Relaxed point defects in Bi3Te2S (P-3m1)

Each is one defect in a periodic cell, named by the atoms that it adds and removes. Nearby atoms may have rearranged, and its site needn't be the most stable one. Unless it was free, the lattice is the bulk crystal's, which may come from another functional.

One interstitial F atom (Bi42FS14Te28, charge -1), relaxed in r2SCAN+rVV10:
85
Lattice="8.6349 7.478 0 10.7936 -3.739 0 -4.3175 0 -24.0447" pbc="T T T"
S 8.642 2.513 -22.752
S 2.169 -1.216 -22.729
S 6.485 -1.079 -22.728
S 12.819 2.441 -22.727
S 0.011 2.509 -22.729
S 4.322 2.513 -22.725
S 6.621 6.175 -22.732
Bi 15.112 3.758 -21.818
Bi 0.028 0 -21.489
Bi 8.638 0.044 -21.496
Bi 4.317 0.054 -21.494
Bi 2.122 3.746 -21.494
Bi 6.49 3.744 -21.499
Bi 10.767 3.751 -21.496
Te 4.365 -2.509 -19.457
Te 8.612 -2.497 -19.451
Te 4.333 5.039 -19.456
Te 2.171 1.259 -19.378
Te 6.499 1.252 -19.397
Te 10.807 1.266 -19.395
Te 8.631 4.992 -19.391
Bi 2.2 -1.256 -17.392
Bi 6.473 -1.245 -17.386
Bi -0.024 2.479 -17.386
Bi 4.32 2.54 -17.388
Bi 12.973 2.502 -17.381
Bi 6.474 6.251 -17.377
Bi 8.639 2.502 -17.338
Te 0.021 -0.031 -15.613
Te 4.325 0.005 -15.613
Te 8.632 -0.025 -15.588
Te 2.153 3.723 -15.611
Te 6.474 3.74 -15.586
Te 10.814 3.724 -15.59
Te 15.115 3.731 -15.587
Bi 8.643 -2.489 -12.881
Bi 2.168 1.252 -12.879
Bi 6.477 1.256 -12.874
Bi 10.798 1.254 -12.878
Bi 4.316 4.996 -12.871
Bi 8.634 4.997 -12.871
Bi 12.955 4.993 -12.877
Bi 2.157 -1.257 -11.168
Bi 6.479 -1.26 -11.175
Bi 10.798 -1.26 -11.175
Bi 4.316 2.482 -11.167
Bi 8.637 2.48 -11.173
Bi 12.946 2.483 -11.167
Bi 6.47 6.223 -11.165
Te 0.003 0.005 -8.458
Te 4.303 0.012 -8.456
Te 8.642 -0.003 -8.461
Te 6.488 3.763 -8.457
Te 12.966 0.015 -8.434
Te 10.794 3.735 -8.434
Te 15.1 3.768 -8.432
Bi 8.645 -2.514 -6.667
Bi 2.146 1.235 -6.665
Bi 6.48 1.234 -6.708
Bi 10.799 1.197 -6.66
Bi 15.144 1.259 -6.66
Bi 8.647 4.982 -6.661
Bi 12.919 4.992 -6.652
Te 6.486 -1.256 -4.654
Te 4.31 2.471 -4.65
Te 12.945 2.477 -4.668
Te 10.784 -1.302 -4.59
Te 8.619 2.485 -4.649
Te 6.508 6.232 -4.595
Te 10.753 6.246 -4.59
Bi 4.354 -0.013 -2.551
Bi 12.998 -0.01 -2.551
Bi 6.482 3.693 -2.55
Bi 10.804 3.683 -2.552
Bi 15.091 3.734 -2.558
Bi 8.63 -0.007 -2.548
Bi 0.005 -0.021 -2.227
S 8.498 -2.439 -1.315
S 6.477 1.223 -1.294
S 10.795 1.224 -1.32
S 15.106 1.228 -1.316
S 2.301 1.296 -1.319
S 8.632 4.814 -1.319
S 12.95 4.951 -1.318
F 0.006 -0.002 -0.001

One interstitial F atom (Bi42FS14Te28, charge +1), loosely relaxed in r2SCAN+rVV10:
85
Lattice="8.6349 7.478 0 10.7936 -3.739 0 -4.3175 0 -24.0447" pbc="T T T"
S 6.463 -0.178 -23.674
S 2.162 -1.195 -22.786
S -0.01 2.499 -22.8
S 4.255 2.58 -22.812
S 8.688 2.586 -22.8
S 12.97 2.479 -22.728
S 6.478 6.218 -22.729
F 6.632 -1.647 -21.683
Bi 8.495 0.114 -21.747
Bi 4.336 0.169 -21.728
Bi 0.026 0.034 -21.52
Bi 2.038 3.732 -21.517
Bi 6.505 3.764 -21.543
Bi 10.847 3.793 -21.508
Bi 15.125 3.535 -21.339
Te 2.241 1.194 -19.514
Te 6.484 1.218 -19.5
Te 10.726 1.22 -19.506
Te 8.641 4.965 -19.467
Te 4.318 -2.523 -19.417
Te 8.7 -2.532 -19.391
Te 4.328 4.882 -19.414
Bi 2.169 -1.3 -17.394
Bi 6.509 -1.293 -17.449
Bi 0.021 2.444 -17.397
Bi 8.61 2.463 -17.416
Bi 12.925 2.477 -17.44
Bi 6.486 6.241 -17.417
Bi 4.329 2.419 -17.291
Te 15.092 3.68 -15.654
Te 4.334 -0.109 -15.593
Te 8.666 -0.071 -15.645
Te 0.01 -0.049 -15.612
Te 2.181 3.695 -15.601
Te 6.487 3.695 -15.599
Te 10.777 3.672 -15.632
Bi 8.631 -2.524 -12.87
Bi 2.158 1.219 -12.874
Bi 6.473 1.213 -12.862
Bi 12.946 4.947 -12.853
Bi 10.777 1.21 -12.842
Bi 4.311 4.957 -12.847
Bi 8.634 4.958 -12.848
Bi 2.159 -1.284 -11.154
Bi 6.472 -1.301 -11.158
Bi 10.787 -1.313 -11.155
Bi 4.309 2.435 -11.157
Bi 6.468 6.189 -11.151
Bi 8.615 2.444 -11.144
Bi 12.937 2.44 -11.142
Te -0.018 -0.019 -8.397
Te 4.321 0.003 -8.426
Te 8.653 -0.003 -8.417
Te 12.949 0.034 -8.424
Te 6.448 3.742 -8.393
Te 10.738 3.744 -8.441
Te 15.089 3.739 -8.416
Bi 2.148 1.26 -6.694
Bi 12.905 4.95 -6.694
Bi 8.619 -2.513 -6.623
Bi 6.51 1.215 -6.646
Bi 10.787 1.234 -6.618
Bi 15.082 1.25 -6.593
Bi 8.605 4.943 -6.622
Te 6.413 -1.303 -4.567
Te 10.789 -1.257 -4.597
Te 4.348 2.467 -4.579
Te 8.641 2.459 -4.544
Te 12.911 2.487 -4.532
Te 6.444 6.221 -4.528
Te 10.769 6.231 -4.541
Bi 8.477 -0.122 -2.568
Bi 13.082 -0.091 -2.568
Bi -0.023 0.047 -2.468
Bi 4.305 0.006 -2.456
Bi 6.516 3.717 -2.485
Bi 15.091 3.664 -2.469
Bi 10.783 4.001 -2.487
S 10.781 1.096 -1.252
S 6.456 1.191 -1.253
S 15.128 1.182 -1.254
S 8.592 -2.529 -1.235
S 2.154 1.248 -1.225
S 12.919 5.04 -1.225
S 8.627 5.059 -1.231
